Relaxed structures from a DFT study of an adlayer of EtCp on Al/Ni-terminated NiAl(110)

They can include metastable forms and reference structures, such as a clean host or a free molecule. Learned potentials proposed many of the starting structures, and made any amorphous part.

A slab (Al56C28H36Ni56), relaxed in rev-vdW-DF2 with the first 56 atoms held:
176
Lattice="14.112 0 0 -4.704 11.6418 0 0 0 25" pbc="T T F"
Ni 0 0 6
Ni 7.056 0 6
Al 4.704 0.832 6
Al 11.76 0.832 6
Ni 2.352 1.663 6
Ni 9.408 1.663 6
Al 0 2.495 6
Al 7.056 2.495 6
Ni 4.704 3.326 6
Ni 11.76 3.326 6
Al 2.352 4.158 6
Al 9.408 4.158 6
Ni 0 4.989 6
Ni 7.056 4.989 6
Al -2.352 5.821 6
Al 4.704 5.821 6
Ni 2.352 6.652 6
Ni 9.408 6.652 6
Al 0 7.484 6
Al 7.056 7.484 6
Ni -2.352 8.316 6
Ni 4.704 8.316 6
Al 2.352 9.147 6
Al 9.408 9.147 6
Ni 0 9.979 6
Ni 7.056 9.979 6
Al -2.352 10.81 6
Al 4.704 10.81 6
Ni 3.528 0 8.037
Ni 10.584 0 8.037
Al 1.176 0.832 8.037
Al 8.232 0.832 8.037
Ni 5.88 1.663 8.037
Ni 12.936 1.663 8.037
Al 3.528 2.495 8.037
Al 10.584 2.495 8.037
Ni 1.176 3.326 8.037
Ni 8.232 3.326 8.037
Al -1.176 4.158 8.037
Al 5.88 4.158 8.037
Ni 3.528 4.989 8.037
Ni 10.584 4.989 8.037
Al 1.176 5.821 8.037
Al 8.232 5.821 8.037
Ni -1.176 6.652 8.037
Ni 5.88 6.652 8.037
Al 3.528 7.484 8.037
Al 10.584 7.484 8.037
Ni 1.176 8.316 8.037
Ni 8.232 8.316 8.037
Al -1.176 9.147 8.037
Al 5.88 9.147 8.037
Ni -3.528 9.979 8.037
Ni 3.528 9.979 8.037
Al 1.176 10.81 8.037
Al 8.232 10.81 8.037
Ni 9.392 1.684 10.033
Ni 0.024 4.978 9.995
Al -0.004 7.471 10.002
Ni -2.354 8.321 9.986
Al 2.357 9.12 10.04
Al 9.419 9.148 10.014
Al 4.707 10.79 9.986
Al 4.702 0.809 10.138
Al 11.783 0.832 10.074
Ni 2.352 1.632 10.061
Al -0.005 2.47 10.072
Al 7.067 2.485 10.086
Ni 4.714 3.302 10.089
Ni 11.785 3.337 10.096
Al 2.371 4.149 10.05
Al 9.432 4.171 10.138
Ni 7.104 5.018 10.114
Al -2.345 5.816 10.068
Al 4.703 5.8 10.083
Ni 2.361 6.609 10.069
Ni 9.409 6.634 10.088
Al 7.042 7.481 10.088
Ni 4.709 8.267 10.077
Ni 0.015 9.986 10.094
Ni 7.088 9.997 10.052
Al -2.333 10.815 10.085
Ni 2.313 11.627 10.082
Ni 9.389 11.635 10.104
Ni 1.134 8.237 11.929
Ni 8.299 8.368 11.942
Ni 3.596 9.956 11.915
Ni 5.834 11.573 11.913
Al 10.596 2.438 12.032
Ni 1.214 3.302 11.954
Al 5.937 4.146 12.018
Ni -1.113 6.677 11.954
Ni -3.568 9.973 11.961
Al 8.255 0.745 12.052
Ni 12.932 1.633 12.134
Al 3.505 2.464 12.078
Al -1.064 4.176 12.089
Ni 3.506 4.929 12.113
Al 1.159 5.782 12.129
Ni 5.812 6.617 12.121
Al 10.633 7.535 12.085
Al -1.207 9.101 12.085
Al 5.914 9.127 12.1
Al 1.156 0.807 12.154
Ni 5.898 1.709 12.155
Ni 8.278 3.216 12.158
Ni 10.761 5.028 12.167
Al 8.256 5.921 12.187
Al 3.457 7.537 12.189
Al 1.249 10.667 12.188
Ni -1.24 11.599 12.205
Al 8.222 10.768 12.321
C 9.476 3.122 14.007
C 5.279 5.483 13.978
C 3.765 0.907 14.13
C 6.117 0.935 14.141
C 4.961 1.786 14.074
C 8.256 3.893 14.112
C 10.606 4.086 14.063
C 3.868 5.14 14.215
C 8.606 5.327 14.204
C 10.082 5.406 14.213
C 5.42 6.911 14.202
C 0.971 11.187 14.239
C 12.859 1.297 14.256
H 6.063 4.801 14.319
C -0.496 11.19 14.268
H 12.144 2.112 14.367
H 7.079 1.264 14.538
H 9.558 2.132 14.466
H 4.953 2.777 14.53
H 11.571 3.828 14.503
H 6.354 7.383 14.504
H 6.684 11.249 14.483
C 7.727 11.568 14.534
H 2.824 1.252 14.563
H 7.386 3.474 14.622
H 3.562 4.165 14.593
H 1.141 5.816 14.636
C 4.125 7.396 14.64
C 3.224 6.326 14.714
H -2.206 6.401 14.738
H 10.509 7.477 14.683
H -0.906 9.118 14.688
H -2.325 10.16 14.738
C 0.066 1.414 14.823
H 0.643 2.339 14.842
H 1.216 8.305 14.834
H 8.758 8.823 14.828
H 1.544 10.457 14.813
H 8.04 5.979 14.879
C 10.833 6.464 14.986
H 3.93 8.417 14.967
C -1.258 10.117 15.005
C 8.756 10.909 15.237
C 1.861 6.309 15.327
C 0.416 0.19 15.393
C 1.315 7.669 15.729
C 8.725 9.492 15.715
H -3.352 11.61 15.901
H 6.561 9.322 15.973
H 1.903 5.634 16.203
H 0.319 7.57 16.186
H 9.639 9.284 16.297
C 10.625 6.306 16.5
H 1.973 8.174 16.453
C 7.484 9.155 16.55
C -1.071 10.247 16.525
H 10.973 5.319 16.843
H 9.565 6.405 16.776
H -0.013 10.145 16.808
H 7.492 8.101 16.869
H -1.417 11.227 16.887
H 11.19 7.075 17.049
H -1.642 9.467 17.054
H 7.431 9.785 17.451

A slab (Al56C28H36Ni56), relaxed in rev-vdW-DF2 with the first 56 atoms held:
176
Lattice="14.112 0 0 -4.704 11.6418 0 0 0 25" pbc="T T F"
Ni 0 0 6
Ni 7.056 0 6
Al 4.704 0.832 6
Al 11.76 0.832 6
Ni 2.352 1.663 6
Ni 9.408 1.663 6
Al 0 2.495 6
Al 7.056 2.495 6
Ni 4.704 3.326 6
Ni 11.76 3.326 6
Al 2.352 4.158 6
Al 9.408 4.158 6
Ni 0 4.989 6
Ni 7.056 4.989 6
Al -2.352 5.821 6
Al 4.704 5.821 6
Ni 2.352 6.652 6
Ni 9.408 6.652 6
Al 0 7.484 6
Al 7.056 7.484 6
Ni -2.352 8.316 6
Ni 4.704 8.316 6
Al 2.352 9.147 6
Al 9.408 9.147 6
Ni 0 9.979 6
Ni 7.056 9.979 6
Al -2.352 10.81 6
Al 4.704 10.81 6
Ni 3.528 0 8.037
Ni 10.584 0 8.037
Al 1.176 0.832 8.037
Al 8.232 0.832 8.037
Ni 5.88 1.663 8.037
Ni 12.936 1.663 8.037
Al 3.528 2.495 8.037
Al 10.584 2.495 8.037
Ni 1.176 3.326 8.037
Ni 8.232 3.326 8.037
Al -1.176 4.158 8.037
Al 5.88 4.158 8.037
Ni 3.528 4.989 8.037
Ni 10.584 4.989 8.037
Al 1.176 5.821 8.037
Al 8.232 5.821 8.037
Ni -1.176 6.652 8.037
Ni 5.88 6.652 8.037
Al 3.528 7.484 8.037
Al 10.584 7.484 8.037
Ni 1.176 8.316 8.037
Ni 8.232 8.316 8.037
Al -1.176 9.147 8.037
Al 5.88 9.147 8.037
Ni -3.528 9.979 8.037
Ni 3.528 9.979 8.037
Al 1.176 10.81 8.037
Al 8.232 10.81 8.037
Al 11.761 0.857 10.028
Ni 2.349 1.645 10.045
Ni 9.387 1.707 10.045
Al -0.01 2.503 10.01
Ni 0.01 5 10.039
Al -0.019 7.484 10.013
Ni -2.356 8.323 9.975
Ni 4.708 8.316 10.047
Al 2.351 9.135 10.033
Al 4.702 10.822 10.008
Ni 9.393 11.639 10.04
Ni 7.003 -0.001 10.07
Al 4.691 0.824 10.146
Al 7.042 2.501 10.094
Ni 4.702 3.31 10.062
Ni 11.749 3.374 10.064
Al 2.355 4.175 10.071
Al 9.409 4.181 10.144
Ni 7.093 5.007 10.062
Al 4.664 5.814 10.053
Al 11.738 5.828 10.082
Ni 2.333 6.631 10.132
Ni 9.383 6.638 10.123
Al 7.07 7.532 10.068
Al 9.392 9.15 10.059
Ni 0.001 10.001 10.095
Ni 7.06 10.012 10.126
Al -2.335 10.825 10.075
Ni 10.582 0.021 11.92
Ni 1.135 3.31 11.932
Ni 5.835 6.702 11.899
Ni 1.135 8.267 11.916
Ni -3.546 10.014 11.946
Ni 3.56 9.991 11.918
Al 8.244 0.782 12.04
Ni 12.928 1.72 11.951
Al 5.86 4.231 12.024
Ni -1.147 6.681 11.955
Al 1.096 0.865 12.101
Al 3.472 2.517 12.063
Al 10.611 2.47 12.088
Ni 8.228 3.258 12.139
Al -1.133 4.182 12.127
Ni 3.458 5.021 12.129
Al 10.626 7.551 12.064
Ni 8.209 8.436 12.07
Al -1.221 9.117 12.105
Ni 3.394 0.02 12.211
Ni 5.847 1.753 12.162
Ni 10.667 5.025 12.197
Al 8.157 5.929 12.189
Al 3.497 7.559 12.208
Al 1.229 10.707 12.172
Al 1.115 5.822 12.301
Al 5.842 9.199 12.265
Al 8.217 10.923 12.254
C 9.212 3.141 14.048
C 6.043 0.982 14.134
C 4.896 1.847 14.089
C 8.053 3.988 14.113
C 10.406 4.021 14.104
C 3.669 1.001 14.17
C 8.492 5.39 14.215
C 9.968 5.379 14.244
C 0.881 11.231 14.196
C -0.584 11.28 14.195
C 3.066 5.245 14.316
H 8.365 7.985 14.27
C 7.833 8.937 14.313
H 7.008 1.291 14.539
H 9.236 2.134 14.469
H 4.918 2.847 14.53
H 7.102 3.656 14.533
H 11.351 3.674 14.527
H 3.481 4.25 14.469
C 3.827 6.449 14.498
H 4.915 6.484 14.461
C 8.461 10.204 14.548
H 9.539 10.364 14.546
H 2.053 2.389 14.634
H -1.197 10.483 14.623
C 1.701 5.577 14.678
H 10.499 7.43 14.71
H 0.089 8.35 14.723
C 6.445 9.092 14.656
H 0.911 4.844 14.846
H -2.281 6.286 14.775
H 5.747 8.267 14.79
H 1.417 10.492 14.796
H 4.158 10.815 14.843
H 1.665 0.692 14.868
H 7.942 6.069 14.877
C 2.949 7.479 14.904
C 2.473 1.435 14.998
C 10.763 6.401 15.021
C 7.468 11.1 15.018
C 1.645 6.933 15.056
H 3.228 8.515 15.09
C 6.237 10.422 15.106
H 12.329 0.512 15.247
C 0.43 7.667 15.527
C 4.945 10.99 15.603
H 9.752 0.443 15.697
H -0.39 6.944 15.662
C 2.83 1.551 16.486
C 10.539 6.267 16.534
H 3.607 2.312 16.654
H 1.453 9.196 16.718
H 9.484 6.433 16.801
C 0.648 8.454 16.824
H 3.206 0.593 16.877
H 10.825 5.264 16.886
H 4.4 9.316 16.905
C 4.507 10.41 16.956
H 1.946 1.84 17.073
H 11.145 7.007 17.079
H -0.268 8.995 17.11
H 3.54 10.832 17.27
H 0.924 7.784 17.652
H 5.248 10.634 17.736

A slab (Al56C28H36Ni56), relaxed in rev-vdW-DF2 with the first 56 atoms held:
176
Lattice="14.112 0 0 -4.704 11.6418 0 0 0 25" pbc="T T F"
Ni 0 0 6
Ni 7.056 0 6
Al 4.704 0.832 6
Al 11.76 0.832 6
Ni 2.352 1.663 6
Ni 9.408 1.663 6
Al 0 2.495 6
Al 7.056 2.495 6
Ni 4.704 3.326 6
Ni 11.76 3.326 6
Al 2.352 4.158 6
Al 9.408 4.158 6
Ni 0 4.989 6
Ni 7.056 4.989 6
Al -2.352 5.821 6
Al 4.704 5.821 6
Ni 2.352 6.652 6
Ni 9.408 6.652 6
Al 0 7.484 6
Al 7.056 7.484 6
Ni -2.352 8.316 6
Ni 4.704 8.316 6
Al 2.352 9.147 6
Al 9.408 9.147 6
Ni 0 9.979 6
Ni 7.056 9.979 6
Al -2.352 10.81 6
Al 4.704 10.81 6
Ni 3.528 0 8.037
Ni 10.584 0 8.037
Al 1.176 0.832 8.037
Al 8.232 0.832 8.037
Ni 5.88 1.663 8.037
Ni 12.936 1.663 8.037
Al 3.528 2.495 8.037
Al 10.584 2.495 8.037
Ni 1.176 3.326 8.037
Ni 8.232 3.326 8.037
Al -1.176 4.158 8.037
Al 5.88 4.158 8.037
Ni 3.528 4.989 8.037
Ni 10.584 4.989 8.037
Al 1.176 5.821 8.037
Al 8.232 5.821 8.037
Ni -1.176 6.652 8.037
Ni 5.88 6.652 8.037
Al 3.528 7.484 8.037
Al 10.584 7.484 8.037
Ni 1.176 8.316 8.037
Ni 8.232 8.316 8.037
Al -1.176 9.147 8.037
Al 5.88 9.147 8.037
Ni -3.528 9.979 8.037
Ni 3.528 9.979 8.037
Al 1.176 10.81 8.037
Al 8.232 10.81 8.037
Ni 0.005 -0.001 10.043
Ni 11.765 3.323 10.011
Al 4.702 5.841 10.003
Al 11.743 5.816 10.024
Ni 2.333 6.653 10.025
Ni 9.402 6.66 9.989
Al -0.009 7.481 10.045
Al 7.057 7.487 10.014
Al 2.37 9.177 10.049
Ni 7.052 0.027 10.071
Al 4.708 0.848 10.109
Al 11.724 0.822 10.069
Ni 2.358 1.643 10.067
Ni 9.405 1.674 10.09
Al 0.014 2.522 10.075
Al 7.053 2.52 10.103
Ni 4.733 3.332 10.054
Al 2.318 4.152 10.069
Al 9.395 4.159 10.076
Ni -0.006 4.983 10.132
Ni 7.048 4.975 10.076
Ni -2.346 8.346 10.088
Ni 4.708 8.356 10.062
Al 9.422 9.165 10.069
Ni -0.043 9.989 10.075
Ni 7.019 9.983 10.068
Al 4.699 10.813 10.114
Al -2.364 10.808 10.157
Ni 12.921 1.672 11.938
Ni 3.542 5.05 11.899
Ni -1.219 6.604 11.94
Ni 5.873 6.673 11.917
Ni 1.197 8.325 11.923
Ni 8.202 8.311 11.932
Al 8.221 0.852 12.049
Al 3.523 2.576 12.029
Ni 10.586 5.024 11.977
Al 8.178 10.83 12.049
Al 1.126 0.874 12.086
Al 10.627 2.56 12.102
Ni 8.257 3.36 12.137
Al 8.242 5.876 12.093
Al 3.515 7.487 12.071
Al 10.544 7.455 12.087
Al 1.15 10.794 12.052
Ni 10.53 0.02 12.19
Ni 3.521 0.102 12.165
Ni 5.929 1.727 12.175
Ni 1.135 3.376 12.163
Al -1.238 4.16 12.211
Al 5.829 4.271 12.222
Al 1.159 5.893 12.226
Al -1.135 9.047 12.191
Al 5.909 9.082 12.219
Ni -3.669 9.98 12.215
Ni 3.496 9.994 12.157
C 2.549 0.194 14.062
C 6.921 1.837 14.115
C -1.03 10.943 14.135
C -3.384 10.999 14.098
C 4.849 11.517 14.146
C 5.589 2.376 14.246
C -2.995 9.621 14.239
C -1.524 9.561 14.22
C 7.862 2.962 14.279
C 3.933 10.376 14.315
C 6.189 11.009 14.275
H 12.981 1.863 14.383
C 1.03 3.762 14.412
C 1.512 5.129 14.448
H 2.566 5.406 14.43
H 7.154 0.837 14.484
H 9.304 0.875 14.502
H 2.567 1.183 14.524
H -4.308 11.376 14.543
H 4.73 1.784 14.557
H 8.884 2.837 14.643
H 1.689 2.912 14.589
C 5.721 3.788 14.556
C 7.092 4.112 14.642
H 4.651 7.098 14.602
C 6.09 9.592 14.568
H -0.067 11.233 14.56
H 7.037 11.628 14.563
C 4.726 9.239 14.665
H 2.907 10.477 14.674
C -0.341 3.792 14.848
H 8.645 5.584 14.766
C 0.43 5.963 14.811
H 10.627 7.597 14.795
H 9.247 8.695 14.762
H -1.002 8.824 14.837
H 4.904 4.436 14.871
H 7.005 6.235 14.925
H 0.469 7.047 14.904
H 6.926 8.955 14.854
C -0.704 5.139 15.032
H 3.114 7.884 15
C 10.311 8.628 15.044
C 12.96 2.592 15.224
C 7.649 5.382 15.204
C 4.203 7.933 15.177
H 11.901 2.884 15.345
H -1.703 5.487 15.297
H 0.397 1.576 16.388
C -0.646 1.911 16.504
C 10.483 8.862 16.553
C 7.782 5.298 16.735
C 4.502 7.73 16.67
H 12.852 1.03 16.751
H -3.981 9.865 16.837
H 5.585 7.732 16.86
H -2.574 8.776 16.854
H 8.453 4.477 17.025
H 4.094 6.768 17.016
H 8.194 6.235 17.138
H 9.906 8.122 17.128
H 6.805 5.121 17.207
H 4.053 8.531 17.276
H -0.68 2.602 17.36

A slab (Al56C28H36Ni56), relaxed in rev-vdW-DF2 with the first 56 atoms held:
176
Lattice="14.112 0 0 -4.704 11.6418 0 0 0 25" pbc="T T F"
Ni 0 0 6
Ni 7.056 0 6
Al 4.704 0.832 6
Al 11.76 0.832 6
Ni 2.352 1.663 6
Ni 9.408 1.663 6
Al 0 2.495 6
Al 7.056 2.495 6
Ni 4.704 3.326 6
Ni 11.76 3.326 6
Al 2.352 4.158 6
Al 9.408 4.158 6
Ni 0 4.989 6
Ni 7.056 4.989 6
Al -2.352 5.821 6
Al 4.704 5.821 6
Ni 2.352 6.652 6
Ni 9.408 6.652 6
Al 0 7.484 6
Al 7.056 7.484 6
Ni -2.352 8.316 6
Ni 4.704 8.316 6
Al 2.352 9.147 6
Al 9.408 9.147 6
Ni 0 9.979 6
Ni 7.056 9.979 6
Al -2.352 10.81 6
Al 4.704 10.81 6
Ni 3.528 0 8.037
Ni 10.584 0 8.037
Al 1.176 0.832 8.037
Al 8.232 0.832 8.037
Ni 5.88 1.663 8.037
Ni 12.936 1.663 8.037
Al 3.528 2.495 8.037
Al 10.584 2.495 8.037
Ni 1.176 3.326 8.037
Ni 8.232 3.326 8.037
Al -1.176 4.158 8.037
Al 5.88 4.158 8.037
Ni 3.528 4.989 8.037
Ni 10.584 4.989 8.037
Al 1.176 5.821 8.037
Al 8.232 5.821 8.037
Ni -1.176 6.652 8.037
Ni 5.88 6.652 8.037
Al 3.528 7.484 8.037
Al 10.584 7.484 8.037
Ni 1.176 8.316 8.037
Ni 8.232 8.316 8.037
Al -1.176 9.147 8.037
Al 5.88 9.147 8.037
Ni -3.528 9.979 8.037
Ni 3.528 9.979 8.037
Al 1.176 10.81 8.037
Al 8.232 10.81 8.037
Ni 2.35 1.658 10.039
Ni 0.002 4.991 10.016
Al -0.019 7.485 10.022
Al 7.05 7.512 10.008
Ni -2.361 8.329 9.99
Ni 4.687 8.326 10.023
Al 2.346 9.147 10.048
Al 9.404 9.157 10.014
Ni 7.01 0.012 10.084
Ni 14.071 0.009 10.064
Al 11.75 0.836 10.113
Ni 9.404 1.693 10.076
Al -0.042 2.488 10.063
Al 7.061 2.514 10.106
Ni 4.707 3.317 10.072
Ni 11.753 3.342 10.087
Al 2.36 4.185 10.07
Al 9.405 4.187 10.102
Ni 7.087 5.003 10.052
Al 4.673 5.826 10.059
Al 11.741 5.825 10.075
Ni 2.343 6.648 10.129
Ni 9.395 6.645 10.079
Ni 0.009 10.012 10.088
Ni 7.051 10.021 10.06
Al -2.34 10.828 10.072
Al 4.716 10.841 10.058
Al 4.692 0.833 10.156
Ni 1.148 3.334 11.93
Ni 5.88 6.718 11.903
Ni 1.132 8.268 11.939
Ni 8.223 8.353 11.922
Ni -3.568 9.981 11.938
Ni 3.541 9.984 11.939
Al 5.884 4.244 12.02
Ni -1.179 6.696 11.969
Al 8.206 0.818 12.056
Al 1.111 0.852 12.052
Al 3.474 2.528 12.069
Al 10.579 2.523 12.05
Al -1.144 4.229 12.099
Ni 3.505 5.048 12.127
Ni 10.593 5.035 12.144
Al 10.593 7.548 12.09
Al -1.217 9.127 12.091
Al 5.861 9.153 12.098
Ni 3.375 0.013 12.214
Ni 10.547 0.025 12.164
Ni 12.885 1.684 12.182
Ni 5.883 1.773 12.16
Ni 8.286 3.399 12.176
Al 1.108 5.821 12.22
Al 8.171 5.947 12.214
Al 3.505 7.554 12.238
Al 1.212 10.709 12.206
Al 8.25 10.757 12.22
C 4.911 1.896 14.048
C 6.016 0.98 14.137
C 3.664 1.083 14.072
C 11.882 1.587 14.111
C 9.254 3.55 14.13
C 7.911 4.058 14.247
C -0.68 11.338 14.23
C 0.79 11.252 14.226
C 10.962 0.451 14.314
C 13.221 1.083 14.289
C 10.169 4.694 14.297
C 3.346 5.407 14.298
H 4.125 4.657 14.442
H 2.749 1.481 14.52
H 9.507 2.555 14.495
H 11.63 2.589 14.46
H 4.939 2.884 14.512
C 8.007 5.475 14.545
H 6.531 8.905 14.519
H 6.983 1.254 14.565
H -0.046 1.716 14.56
H 7.064 3.447 14.555
H 1.485 4.192 14.641
C 1.963 5.172 14.624
C 9.369 5.83 14.644
C 3.58 6.81 14.566
H 4.569 7.265 14.625
H 9.94 0.587 14.668
H 11.194 4.596 14.66
H 9.321 7.972 14.724
H -2.564 10.42 14.729
C 8.409 11.332 14.661
H 7.17 6.11 14.834
H -0.612 7.147 14.751
C 7.049 10.981 14.755
H 10.938 7.266 14.882
H -1.174 9.347 14.879
H 1.295 10.51 14.853
C 1.366 6.377 15.042
C 2.369 7.385 14.996
H 9.239 10.704 14.982
H 4.382 10.042 15.105
C -1.512 10.384 15.058
C 9.881 7.133 15.177
H 2.226 8.437 15.239
C 6.522 9.694 15.308
H -0.544 5.553 15.494
C -0.054 6.543 15.494
C 5.115 9.81 15.896
H 7.233 9.33 16.07
H 4.809 8.868 16.372
C -1.408 10.71 16.555
C 9.76 7.203 16.708
H 5.069 10.605 16.656
H 2.899 0.073 16.765
C -0.169 7.182 16.882
H 0.298 8.177 16.902
H -0.363 10.684 16.9
H 8.711 7.108 17.025
H 10.145 8.165 17.081
H 10.331 6.395 17.189
H -1.224 7.302 17.174
H -1.98 9.985 17.153
H 0.331 6.565 17.644

A slab (Al56C35H45Ni56), relaxed in rev-vdW-DF2 with the first 56 atoms held:
192
Lattice="14.112 0 0 -4.704 11.6418 0 0 0 25" pbc="T T F"
Ni 0 0 6
Ni 7.056 0 6
Al 4.704 0.832 6
Al 11.76 0.832 6
Ni 2.352 1.663 6
Ni 9.408 1.663 6
Al 0 2.495 6
Al 7.056 2.495 6
Ni 4.704 3.326 6
Ni 11.76 3.326 6
Al 2.352 4.158 6
Al 9.408 4.158 6
Ni 0 4.989 6
Ni 7.056 4.989 6
Al -2.352 5.821 6
Al 4.704 5.821 6
Ni 2.352 6.652 6
Ni 9.408 6.652 6
Al 0 7.484 6
Al 7.056 7.484 6
Ni -2.352 8.316 6
Ni 4.704 8.316 6
Al 2.352 9.147 6
Al 9.408 9.147 6
Ni 0 9.979 6
Ni 7.056 9.979 6
Al -2.352 10.81 6
Al 4.704 10.81 6
Ni 3.528 0 8.037
Ni 10.584 0 8.037
Al 1.176 0.832 8.037
Al 8.232 0.832 8.037
Ni 5.88 1.663 8.037
Ni 12.936 1.663 8.037
Al 3.528 2.495 8.037
Al 10.584 2.495 8.037
Ni 1.176 3.326 8.037
Ni 8.232 3.326 8.037
Al -1.176 4.158 8.037
Al 5.88 4.158 8.037
Ni 3.528 4.989 8.037
Ni 10.584 4.989 8.037
Al 1.176 5.821 8.037
Al 8.232 5.821 8.037
Ni -1.176 6.652 8.037
Ni 5.88 6.652 8.037
Al 3.528 7.484 8.037
Al 10.584 7.484 8.037
Ni 1.176 8.316 8.037
Ni 8.232 8.316 8.037
Al -1.176 9.147 8.037
Al 5.88 9.147 8.037
Ni -3.528 9.979 8.037
Ni 3.528 9.979 8.037
Al 1.176 10.81 8.037
Al 8.232 10.81 8.037
Al 7.05 2.478 10.04
Ni 11.786 3.303 10.012
Al 9.419 4.152 9.996
Ni 7.067 5.013 10.035
Al 4.725 5.841 10.033
Ni 4.723 8.323 10.022
Al -2.367 10.803 10.003
Al 4.739 10.827 10.049
Ni 7.081 0.001 10.109
Al 4.739 0.834 10.08
Al 11.774 0.831 10.067
Ni 9.404 1.637 10.051
Ni 2.357 1.66 10.067
Al 0 2.458 10.093
Ni 4.696 3.322 10.089
Al 2.363 4.137 10.065
Ni 0.027 4.989 10.105
Al -2.327 5.826 10.056
Ni 2.322 6.641 10.073
Ni 9.386 6.637 10.057
Al -0.01 7.47 10.141
Al 7.057 7.486 10.089
Ni -2.341 8.3 10.052
Al 2.332 9.137 10.062
Al 9.388 9.102 10.099
Ni 0.019 9.967 10.095
Ni 7.103 9.986 10.143
Ni 9.362 11.591 10.098
Ni 8.244 3.324 11.905
Ni 3.617 5.041 11.935
Ni 10.582 4.978 11.928
Ni 3.546 10.015 11.93
Ni -1.212 11.605 11.915
Al 10.529 2.579 12.035
Ni 1.209 3.246 12.028
Al -1.19 4.111 12.047
Al 3.51 7.55 12.031
Ni -3.477 9.964 11.959
Ni 10.641 0.039 12.056
Al 1.168 0.754 12.094
Ni 12.879 1.649 12.142
Ni 5.936 1.72 12.081
Al 5.923 4.178 12.053
Al 1.22 5.774 12.136
Ni 5.845 6.667 12.105
Al 10.554 7.48 12.083
Ni 1.129 8.44 12.144
Al -1.215 9.174 12.119
Al 5.817 9.194 12.066
Al 3.545 2.433 12.182
Al 8.284 5.712 12.158
Ni -1.268 6.575 12.189
Ni 8.163 8.186 12.18
Al 1.203 10.874 12.207
Al 8.285 0.824 12.253
Al 8.321 10.711 12.281
H 10.741 0.342 13.918
H 1.494 3.403 13.882
C 11.859 0.418 13.956
C 2.579 3.121 14.029
C 6.742 7.859 14.03
H 5.859 2.098 14.063
H 3.477 5.207 14.107
C 1.303 7.734 14.089
C 0.032 8.419 14.058
C 6.439 1.157 14.152
C 1.039 6.293 14.185
C 6.089 6.566 14.195
C -1.03 7.396 14.178
C 12.512 1.655 14.311
C -0.409 6.124 14.296
C 8.16 7.684 14.31
H 6.192 8.765 14.321
H 11.968 2.594 14.412
H -0.544 4.007 14.549
C 3.482 4.181 14.487
H 10.389 5.777 14.511
H 5.059 6.489 14.54
H 2.204 8.188 14.501
H -0.104 9.405 14.501
C 7.963 10.984 14.504
H 0.028 11.429 14.52
C 1.112 11.556 14.528
C 7.792 1.108 14.647
C 7.114 5.655 14.644
H -2.009 7.63 14.599
H 8.826 8.484 14.624
H 8.461 1.97 14.673
C 8.339 6.312 14.734
H 7.549 10.011 14.746
H 1.686 5.654 14.791
H 2.36 1.026 14.857
C 2.863 1.99 14.911
H 6.957 4.608 14.908
H 12.068 4.869 14.913
C -0.952 4.922 15.014
C -0.459 1.316 15.111
C 9.04 11.576 15.238
C 9.6 5.738 15.29
H 5.173 10.595 15.293
C 2.055 10.816 15.278
H -3.579 10.053 15.402
C 3.26 11.529 15.354
C 4.252 3.692 15.528
H 9.443 4.665 15.499
H 0.227 2.031 15.565
H 1.881 9.849 15.747
C 3.855 2.343 15.81
C -4.071 10.808 16.047
C 4.498 11.046 16.046
H 5.019 4.246 16.07
H 10.257 1.318 16.167
H 10.338 7.513 16.334
H -3.277 11.488 16.393
C -0.545 4.917 16.498
H 0.544 4.806 16.613
C 10.071 6.468 16.553
H 4.223 10.221 16.725
H 4.023 0.476 16.836
C 9.958 0.485 16.822
C 4.38 1.514 16.944
H 5.483 1.464 16.898
H -1.027 4.077 17.022
H -0.843 5.853 16.994
H 10.955 5.978 16.984
H 8.611 9.422 16.968
H 10.877 0.079 17.27
H 9.28 6.481 17.318
C 9.402 10.127 17.267
H 9.331 0.898 17.626
H 10.151 9.567 17.846
H 8.948 10.879 17.93
C 3.952 2.063 18.311
H 2.855 2.08 18.399
H 4.311 3.094 18.454
H 4.354 1.448 19.129
